Relaxed structures: Pnma GeS(100) on Fm-3m LaP(100)

5 cells of GeS(100) on 4 of LaP(100), with [001] along [011]; the film is strained by −3.0% and −5.0% in the plane and +1.6% along its normal. The learned potential PET-MAD placed the film on the substrate, for up to three pairs of terminations. DFT then relaxed up to 6 Å on each side of the interface, with the rest of the substrate held and the rest of the film rigid, and the same atoms of each slab alone.

The interface (50 Ge, 32 La, 32 P and 50 S atoms), relaxed in r2SCAN+rVV10:
164
Lattice="4.2778 0 0 0 17.1112 0 0 0 61.44" pbc="T T F"
P 4.277 0.009 6.715
P 4.277 4.287 6.715
P 4.277 8.565 6.715
P 4.277 12.843 6.715
La 2.141 2.151 6.766
La 2.141 6.429 6.766
La 2.141 10.707 6.766
La 2.141 14.984 6.766
La 0.003 0.008 9.71
P 2.133 2.144 9.678
La 0.003 4.286 9.71
P 2.133 6.421 9.678
La 0.003 8.564 9.71
P 2.133 10.699 9.678
La 0.003 12.842 9.71
P 2.133 14.977 9.678
P 0 0 12.69
La 2.139 2.139 12.69
P 0 4.278 12.69
La 2.139 6.417 12.69
P 0 8.556 12.69
La 2.139 10.694 12.69
P 0 12.833 12.69
La 2.139 14.972 12.69
La 0 0 15.715
P 2.139 2.139 15.715
La 0 4.278 15.715
P 2.139 6.417 15.715
La 0 8.556 15.715
P 2.139 10.694 15.715
La 0 12.833 15.715
P 2.139 14.972 15.715
P 0 0 18.74
La 2.139 2.139 18.74
P 0 4.278 18.74
La 2.139 6.417 18.74
P 0 8.556 18.74
La 2.139 10.694 18.74
P 0 12.833 18.74
La 2.139 14.972 18.74
La 0 0 21.765
P 2.139 2.139 21.765
La 0 4.278 21.765
P 2.139 6.417 21.765
La 0 8.556 21.765
P 2.139 10.694 21.765
La 0 12.833 21.765
P 2.139 14.972 21.765
La 2.139 14.97 24.724
P 4.267 0.001 24.772
La 2.13 2.153 24.776
La 2.119 6.414 24.798
La 2.131 10.675 24.775
P 4.267 12.826 24.772
P 4.27 4.268 24.851
P 4.27 8.559 24.851
P 2.159 14.967 27.637
P 2.138 2.097 27.74
P 2.068 6.412 27.711
P 2.139 10.726 27.739
La 4.256 12.829 27.763
La 4.256 17.106 27.763
La 4.239 4.316 27.93
La 4.24 8.507 27.929
Ge 1.846 14.963 30.157
Ge 1.836 1.361 30.26
Ge 1.836 11.452 30.257
Ge 1.796 4.702 30.633
Ge 1.796 8.11 30.632
S 3.436 13.212 30.561
S 3.436 16.713 30.562
S 3.442 3.027 30.788
S 3.442 9.785 30.787
S 3.418 6.407 30.863
S 1.295 1.254 33.011
S 1.281 4.686 32.968
S 1.281 8.126 32.968
S 1.294 11.555 33.012
S 1.299 14.961 32.993
Ge 4.012 13.282 33.248
Ge 4.011 16.639 33.248
Ge 3.968 2.888 33.299
Ge 3.943 6.406 33.3
Ge 3.967 9.922 33.299
Ge 2.794 1.27 35.939
Ge 2.794 4.693 35.939
Ge 2.794 8.115 35.939
Ge 2.794 11.537 35.939
Ge 2.794 14.959 35.939
S 1.17 2.985 36.239
S 1.17 6.407 36.239
S 1.17 9.83 36.239
S 1.17 13.252 36.239
S 1.17 16.674 36.239
S 3.307 1.272 38.349
S 3.307 4.694 38.349
S 3.307 8.117 38.349
S 3.307 11.539 38.349
S 3.307 14.961 38.349
Ge 0.653 2.979 38.651
Ge 0.653 6.401 38.651
Ge 0.653 9.823 38.651
Ge 0.653 13.246 38.651
Ge 0.653 16.668 38.651
Ge 1.624 1.314 41.279
Ge 1.624 4.737 41.279
Ge 1.624 8.159 41.279
Ge 1.624 11.581 41.279
Ge 1.624 15.003 41.279
S 3.245 3.023 41.581
S 3.245 6.445 41.581
S 3.245 9.867 41.581
S 3.245 13.289 41.581
S 3.245 16.712 41.581
S 1.108 1.308 43.688
S 1.108 4.73 43.688
S 1.108 8.152 43.688
S 1.108 11.575 43.688
S 1.108 14.997 43.688
Ge 3.762 3.022 43.989
Ge 3.762 6.444 43.989
Ge 3.762 9.866 43.989
Ge 3.762 13.289 43.989
Ge 3.762 16.711 43.989
Ge 2.794 1.27 46.623
Ge 2.794 4.693 46.623
Ge 2.794 8.115 46.623
Ge 2.794 11.537 46.623
Ge 2.794 14.959 46.623
S 1.17 2.985 46.924
S 1.17 6.407 46.924
S 1.17 9.83 46.924
S 1.17 13.252 46.924
S 1.17 16.674 46.924
S 3.307 1.272 49.034
S 3.307 4.694 49.034
S 3.307 8.117 49.034
S 3.307 11.539 49.034
S 3.307 14.961 49.034
Ge 0.653 2.979 49.335
Ge 0.653 6.401 49.335
Ge 0.653 9.823 49.335
Ge 0.653 13.246 49.335
Ge 0.653 16.668 49.335
Ge 1.486 1.292 52.003
Ge 1.486 4.715 52.003
Ge 1.486 8.137 52.003
Ge 1.486 11.559 52.003
Ge 1.486 14.982 52.003
S 3.108 3 52.323
S 3.108 6.422 52.323
S 3.108 9.844 52.323
S 3.108 13.266 52.323
S 3.108 16.689 52.323
S 0.96 1.285 54.371
S 0.96 4.707 54.371
S 0.96 8.129 54.371
S 0.96 11.551 54.371
S 0.96 14.974 54.371
Ge 3.624 2.994 54.714
Ge 3.624 6.416 54.714
Ge 3.624 9.839 54.714
Ge 3.624 13.261 54.714
Ge 3.624 16.683 54.714

The strained slab of Pnma GeS(100) alone (50 Ge and 50 S atoms), relaxed in r2SCAN+rVV10:
100
Lattice="4.2778 0 0 0 17.1112 0 0 0 38.4" pbc="T T F"
Ge 1.634 1.28 7.129
Ge 1.635 4.703 7.13
Ge 1.634 8.125 7.13
Ge 1.634 11.548 7.129
Ge 1.634 14.97 7.129
S 3.244 2.991 7.443
S 3.244 6.414 7.443
S 3.244 9.836 7.443
S 3.244 13.258 7.442
S 3.244 16.68 7.442
S 1.119 1.28 9.5
S 1.119 4.702 9.501
S 1.119 8.126 9.501
S 1.119 11.547 9.501
S 1.119 14.97 9.501
Ge 3.786 2.99 9.816
Ge 3.786 6.413 9.816
Ge 3.785 9.836 9.817
Ge 3.785 13.258 9.816
Ge 3.785 16.68 9.816
Ge 2.911 1.265 12.501
Ge 2.911 4.688 12.501
Ge 2.911 8.11 12.501
Ge 2.911 11.532 12.501
Ge 2.911 14.954 12.501
S 1.288 2.98 12.801
S 1.288 6.402 12.801
S 1.288 9.825 12.801
S 1.288 13.247 12.801
S 1.288 16.669 12.801
S 3.425 1.267 14.911
S 3.425 4.689 14.911
S 3.425 8.111 14.911
S 3.425 11.534 14.911
S 3.425 14.956 14.911
Ge 0.77 2.974 15.212
Ge 0.77 6.396 15.212
Ge 0.77 9.818 15.212
Ge 0.77 13.241 15.212
Ge 0.77 16.663 15.212
Ge 1.741 1.309 17.841
Ge 1.741 4.731 17.841
Ge 1.741 8.154 17.841
Ge 1.741 11.576 17.841
Ge 1.741 14.998 17.841
S 3.362 3.018 18.142
S 3.362 6.44 18.142
S 3.362 9.862 18.142
S 3.362 13.284 18.142
S 3.362 16.707 18.142
S 1.225 1.303 20.249
S 1.225 4.725 20.249
S 1.225 8.147 20.249
S 1.225 11.57 20.249
S 1.225 14.992 20.249
Ge 3.879 3.017 20.55
Ge 3.879 6.439 20.55
Ge 3.879 9.861 20.55
Ge 3.879 13.284 20.55
Ge 3.879 16.706 20.55
Ge 2.911 1.265 23.185
Ge 2.911 4.688 23.185
Ge 2.911 8.11 23.185
Ge 2.911 11.532 23.185
Ge 2.911 14.954 23.185
S 1.288 2.98 23.485
S 1.288 6.402 23.485
S 1.288 9.825 23.485
S 1.288 13.247 23.485
S 1.288 16.669 23.485
S 3.425 1.267 25.595
S 3.425 4.689 25.595
S 3.425 8.111 25.595
S 3.425 11.534 25.595
S 3.425 14.956 25.595
Ge 0.77 2.974 25.897
Ge 0.77 6.396 25.897
Ge 0.77 9.818 25.897
Ge 0.77 13.241 25.897
Ge 0.77 16.663 25.897
Ge 1.603 1.288 28.565
Ge 1.603 4.71 28.565
Ge 1.603 8.132 28.565
Ge 1.603 11.554 28.565
Ge 1.603 14.976 28.565
S 3.225 2.995 28.885
S 3.225 6.417 28.885
S 3.225 9.839 28.885
S 3.225 13.261 28.885
S 3.225 16.684 28.885
S 1.077 1.28 30.933
S 1.077 4.702 30.933
S 1.077 8.124 30.933
S 1.077 11.546 30.933
S 1.077 14.969 30.933
Ge 3.742 2.989 31.275
Ge 3.742 6.411 31.275
Ge 3.742 9.834 31.275
Ge 3.742 13.256 31.275
Ge 3.742 16.678 31.275
